Relaxed point defects in LiAgSiS3 (Cc)

Each is one defect in a periodic cell, named by the atoms that it adds and removes. Nearby atoms may have rearranged, and its site needn't be the most stable one. Unless it was free, the lattice is the bulk crystal's, which may come from another functional.

P in place of one S atom (Ag12Li12PS35Si12, charge -1), relaxed in r2SCAN+rVV10:
72
Lattice="11.5828 0 0.0207 5.7914 -10.2039 0.0104 0.0632 0 -12.227" pbc="T T T"
Li 7.711 -7.816 -12.187
Ag 3.931 -1.032 -12.155
Ag 9.756 -4.423 -12.138
Li 13.52 -4.422 -12.074
Li 7.749 -1.018 -12.093
S 11.734 -7.745 -10.002
S 5.932 -4.325 -10.012
S 11.759 -0.924 -10.025
S 7.53 -8.028 -9.869
S 15.621 -8.252 -9.729
S 13.362 -4.673 -9.719
S 7.561 -1.257 -9.738
S 9.835 -4.832 -9.634
S 4.036 -1.416 -9.642
Si 11.657 -5.719 -9.179
Si 5.858 -2.302 -9.184
Si 5.872 -9.093 -9.136
Ag 9.678 -9.135 -9.116
Ag 3.992 -5.848 -9.075
Li 7.703 -5.813 -9.057
Ag 9.82 -2.352 -9.086
Li 13.541 -9.166 -9.024
Li 1.898 -2.375 -9.026
S 11.711 -5.874 -6.951
S 5.917 -2.456 -6.959
P 6.029 -9.179 -6.935
S 13.354 -8.933 -6.659
S 7.531 -5.537 -6.693
S 1.688 -2.234 -6.672
S 9.828 -8.782 -6.588
S 4.027 -5.399 -6.568
S 9.82 -1.995 -6.576
Si 11.632 -1.009 -6.166
Ag 15.673 -7.957 -6.07
Si 11.644 -7.899 -6.13
Si 5.834 -4.484 -6.141
Ag 3.837 -1.049 -6.102
Li 13.486 -4.462 -5.967
Ag 9.723 -4.427 -6.03
Li 7.73 -1.02 -6.018
Li 7.75 -7.79 -5.924
S 11.704 -7.743 -3.891
S 5.924 -4.324 -3.906
S 11.714 -0.931 -3.893
S 7.521 -8.044 -3.572
S 13.31 -4.669 -3.606
S 4.007 -1.446 -3.562
S 7.528 -1.257 -3.644
S 15.579 -8.238 -3.498
S 9.792 -4.856 -3.515
Si 5.82 -9.136 -3.073
Si 11.618 -5.729 -3.057
Si 5.832 -2.305 -3.082
Ag 9.735 -9.202 -3.011
Ag 3.965 -5.783 -3.026
Li 1.864 -2.372 -2.963
Ag 9.762 -2.38 -3.025
Li 13.462 -9.184 -2.937
Li 7.655 -5.77 -2.926
S 5.893 -9.285 -0.852
S 11.69 -5.87 -0.827
S 5.899 -2.438 -0.847
S 13.272 -8.96 -0.576
S 7.491 -5.518 -0.575
S 1.695 -2.17 -0.6
S 9.785 -8.777 -0.491
S 3.992 -5.34 -0.508
S 9.786 -1.977 -0.5
Si 11.593 -7.892 -0.002
Ag 15.478 -7.815 0.02
Si 5.801 -4.459 -0.012
Si 11.599 -1.09 0.007

P in place of one S atom (Ag12Li12PS35Si12, charge +1), loosely relaxed in r2SCAN+rVV10:
72
Lattice="11.5828 0 0.0207 5.7914 -10.2039 0.0104 0.0632 0 -12.227" pbc="T T T"
Si 5.912 -4.48 -12.214
Ag 9.827 -4.524 -12.187
Li 13.511 -4.369 -12.086
Li 7.755 -1.143 -12.101
Ag 3.954 -1.045 -12.147
S 11.815 -1.026 -10.077
S 7.756 -8.072 -9.979
S 11.795 -7.746 -9.992
S 5.991 -4.37 -9.989
S 9.882 -4.833 -9.669
S 13.414 -4.721 -9.733
S 4.044 -1.484 -9.661
S 7.569 -1.303 -9.746
Si 6.274 -9.264 -9.257
Ag 4.004 -5.907 -9.18
Si 11.685 -5.727 -9.167
Si 5.872 -2.343 -9.168
Ag 9.896 -9.246 -9.107
Li 7.781 -5.815 -9.077
Ag 9.814 -2.386 -9.111
Li 13.458 -9.26 -9.006
Li 1.956 -2.457 -9.038
S 15.923 -8.444 -8.797
P 5.707 -9.065 -7.097
S 11.724 -5.82 -6.942
S 5.872 -2.41 -6.942
S 13.315 -8.9 -6.652
S 7.48 -5.49 -6.731
S 3.969 -5.263 -6.667
S 1.623 -1.935 -6.742
S 9.787 -8.695 -6.621
S 9.666 -1.99 -6.613
Si 11.421 -0.995 -6.18
Si 11.615 -7.837 -6.112
Si 5.798 -4.43 -6.132
Ag 9.692 -4.45 -6.016
Li 13.433 -4.255 -6.01
Li 7.606 -0.974 -5.962
Ag 3.871 -0.943 -6.038
Li 7.7 -7.677 -5.939
Ag 15.413 -7.6 -5.802
S 11.717 -7.744 -3.891
S 5.897 -4.353 -3.905
S 11.579 -0.901 -3.932
S 13.307 -4.655 -3.662
S 7.499 -8.077 -3.613
S 3.975 -1.478 -3.559
S 7.489 -1.262 -3.613
S 9.792 -4.862 -3.514
S 15.543 -8.207 -3.407
Ag 9.744 -9.221 -3.071
Si 5.796 -9.127 -3.064
Si 11.629 -5.725 -3.079
Li 1.792 -2.355 -3.074
Si 5.802 -2.336 -3.071
Ag 9.686 -2.402 -3.004
Li 7.656 -5.779 -2.945
Ag 3.908 -5.715 -2.921
Li 13.423 -9.228 -2.822
S 11.787 -5.909 -0.854
S 5.886 -9.287 -0.836
S 5.888 -2.475 -0.84
S 1.75 -2.153 -0.707
S 7.514 -5.55 -0.586
S 9.892 -8.821 -0.549
S 9.823 -2.043 -0.484
S 13.365 -9.042 -0.424
S 3.996 -5.338 -0.392
Ag 15.448 -7.758 -0.312
Li 7.761 -7.867 -0.13
Si 11.64 -1.14 -0.082
Si 11.665 -7.914 0.008

P in place of one S atom (Ag12Li12PS35Si12, atomic moments summing to 0.6 μB), loosely relaxed in r2SCAN+rVV10:
72
Lattice="11.5828 0 0.0207 5.7914 -10.2039 0.0104 0.0632 0 -12.227" pbc="T T T"
Li 7.731 -7.835 -12.173
Ag 15.528 -7.81 -12.153
Ag 3.94 -1.038 -12.153
Ag 9.764 -4.436 -12.139
Li 13.521 -4.418 -12.09
Li 7.737 -1.035 -12.098
S 11.74 -7.736 -10.004
S 5.945 -4.328 -10.013
S 11.739 -0.946 -10.032
S 7.551 -8.058 -9.819
S 13.351 -4.659 -9.735
S 7.565 -1.267 -9.741
S 15.615 -8.245 -9.647
S 9.829 -4.838 -9.632
S 4.035 -1.429 -9.644
Si 5.874 -9.127 -9.194
Si 11.655 -5.714 -9.179
Si 5.86 -2.306 -9.186
Ag 9.733 -9.16 -9.13
Ag 3.978 -5.794 -9.136
Li 7.701 -5.804 -9.059
Li 1.903 -2.378 -9.052
Ag 9.797 -2.376 -9.083
Li 13.494 -9.191 -9.04
S 5.913 -2.439 -6.955
P 5.941 -9.186 -6.945
S 11.73 -5.86 -6.949
S 13.332 -8.943 -6.675
S 7.531 -5.509 -6.699
S 1.711 -2.15 -6.692
S 9.817 -8.755 -6.605
S 4.025 -5.349 -6.617
S 9.8 -1.966 -6.574
Si 11.637 -7.879 -6.123
Ag 15.604 -7.846 -6.117
Si 5.838 -4.458 -6.13
Ag 3.886 -1.011 -6.065
Si 11.614 -1.05 -6.108
Ag 9.73 -4.416 -6.031
Li 13.484 -4.417 -5.971
Li 7.689 -1.016 -5.991
Li 7.747 -7.728 -5.915
S 11.718 -7.749 -3.893
S 5.912 -4.339 -3.902
S 11.718 -0.962 -3.862
S 15.608 -8.267 -3.581
S 7.538 -8.066 -3.581
S 13.332 -4.686 -3.616
S 4.002 -1.453 -3.551
S 7.523 -1.265 -3.631
S 9.802 -4.861 -3.528
Si 5.843 -9.149 -3.072
Si 11.629 -5.73 -3.063
Si 5.827 -2.318 -3.075
Ag 9.758 -9.207 -3.005
Ag 3.961 -5.835 -2.999
Ag 9.738 -2.398 -3.014
Li 13.476 -9.192 -2.925
Li 7.664 -5.776 -2.923
Li 1.884 -2.403 -2.95
S 5.872 -9.274 -0.852
S 11.698 -5.873 -0.835
S 5.892 -2.455 -0.845
S 13.297 -8.962 -0.555
S 7.499 -5.54 -0.566
S 1.699 -2.159 -0.599
S 9.804 -8.786 -0.489
S 3.999 -5.363 -0.497
S 9.78 -1.986 -0.497
Si 11.607 -7.889 -0.003
Si 5.813 -4.472 -0.012
Si 11.591 -1.097 -0.013
